Relaxed surfaces of GeLi (I41/amd)

Miller indices refer to the conventional cell with roughly a = 4.2 Å, c = 7.2 Å. A slab's termination, or an adsorbate's site, needn't be the most stable one. Unless it was free, the lattice is the bulk crystal's, which may come from another functional.

A (116) slab (18 Ge and 18 Li atoms), relaxed in r2SCAN with the first 16 atoms held:
36
Lattice="5.6376 0 0 0 9.3504 0 0 0 24.8854" pbc="T T F"
Ge 1.409 3.828 10.638
Li 4.228 3.828 10.638
Ge 0 8.504 10.638
Li 2.819 8.504 10.638
Li 1.409 1.279 11.841
Ge 4.228 1.279 11.841
Li 0 5.954 11.841
Ge 2.819 5.954 11.841
Ge 0 3.405 13.044
Li 2.819 3.405 13.044
Ge 1.409 8.08 13.044
Li 4.228 8.08 13.044
Li 0 0.856 14.247
Ge 2.819 0.856 14.247
Li 1.409 5.531 14.247
Ge 4.228 5.531 14.247
Li 1.215 2.104 7.14
Ge 4.144 2.541 7.504
Li 2.727 4.586 8.08
Li 4.234 9.017 8.123
Ge 5.626 4.419 8.434
Ge 1.387 9.148 8.574
Li 1.384 6.565 9.275
Ge 2.762 1.732 9.487
Li 5.572 1.754 9.539
Ge 4.195 6.423 9.571
Li 4.294 2.93 15.346
Ge 0.033 7.611 15.315
Ge 1.466 2.952 15.399
Li 2.844 7.47 15.611
Ge 2.841 4.887 16.311
Ge 4.24 0.265 16.451
Li 1.501 0.098 16.806
Li 5.632 5.018 16.762
Ge 0.085 2.143 17.381
Li 3.013 2.58 17.746
